Relaxed crystal structures

Pd4InSb (Pnma), relaxed in r2SCAN:
{"group": "Pnma", "cell": {"a": 7.307, "b": 3.31, "c": 17.064}, "sites": [["Pd", "4c", 0.0401, 0.25, 0.0668], ["Pd", "4c", 0.0508, 0.25, 0.7964], ["Pd", "4c", 0.1196, 0.25, 0.5595], ["Pd", "4c", 0.1177, 0.25, 0.3337], ["In", "4c", 0.2605, 0.25, 0.1902], ["Sb", "4c", 0.251, 0.25, 0.9402]]}

NdPdSb (P63/mmc), relaxed in r2SCAN:
{"group": "P6_3/mmc", "cell": {"a": 4.584, "c": 8.05}, "sites": [["Nd", "2a", 0, 0, 0], ["Pd", "2c", "1/3", "2/3", 0.25], ["Sb", "2d", "1/3", "2/3", 0.75]]}

CePdSb (P63/mmc), relaxed in r2SCAN:
{"group": "P6_3/mmc", "cell": {"a": 4.608, "c": 8.114}, "sites": [["Ce", "2a", 0, 0, 0], ["Pd", "2c", "1/3", "2/3", 0.25], ["Sb", "2d", "1/3", "2/3", 0.75]]}

Ce2Pd9Sb3 (Cmcm), relaxed in r2SCAN:
{"group": "Cmcm", "cell": {"a": 13.898, "b": 8.081, "c": 9.358}, "sites": [["Ce", "8g", 0.1548, 0.173, 0.25], ["Pd", "4c", 0, 0.8527, 0.25], ["Pd", "8f", 0, 0.3326, 0.0287], ["Pd", "8g", 0.0974, 0.5393, 0.25], ["Pd", "16h", 0.1709, 0.1727, 0.5865], ["Sb", "4a", 0, 0, 0], ["Sb", "8e", 0.3223, 0, 0]]}

Er3Pd8Sb4 (Fm-3m), relaxed in r2SCAN:
{"group": "Fm-3m", "cell": {"a": 13.124}, "sites": [["Er", "24e", 0.2262, 0, 0], ["Pd", "32f", 0.1667, 0.1667, 0.1667], ["Pd", "32f", 0.3814, 0.3814, 0.3814], ["Sb", "4a", 0, 0, 0], ["Sb", "4b", 0.5, 0.5, 0.5], ["Sb", "24d", 0, 0.25, 0.25]]}

SrPd2Sb2 (I4/mmm), relaxed in r2SCAN:
{"group": "I4/mmm", "cell": {"a": 4.648, "c": 11.011}, "sites": [["Sr", "2a", 0, 0, 0], ["Pd", "4d", 0, 0.5, 0.25], ["Sb", "4e", 0, 0, 0.3687]]}
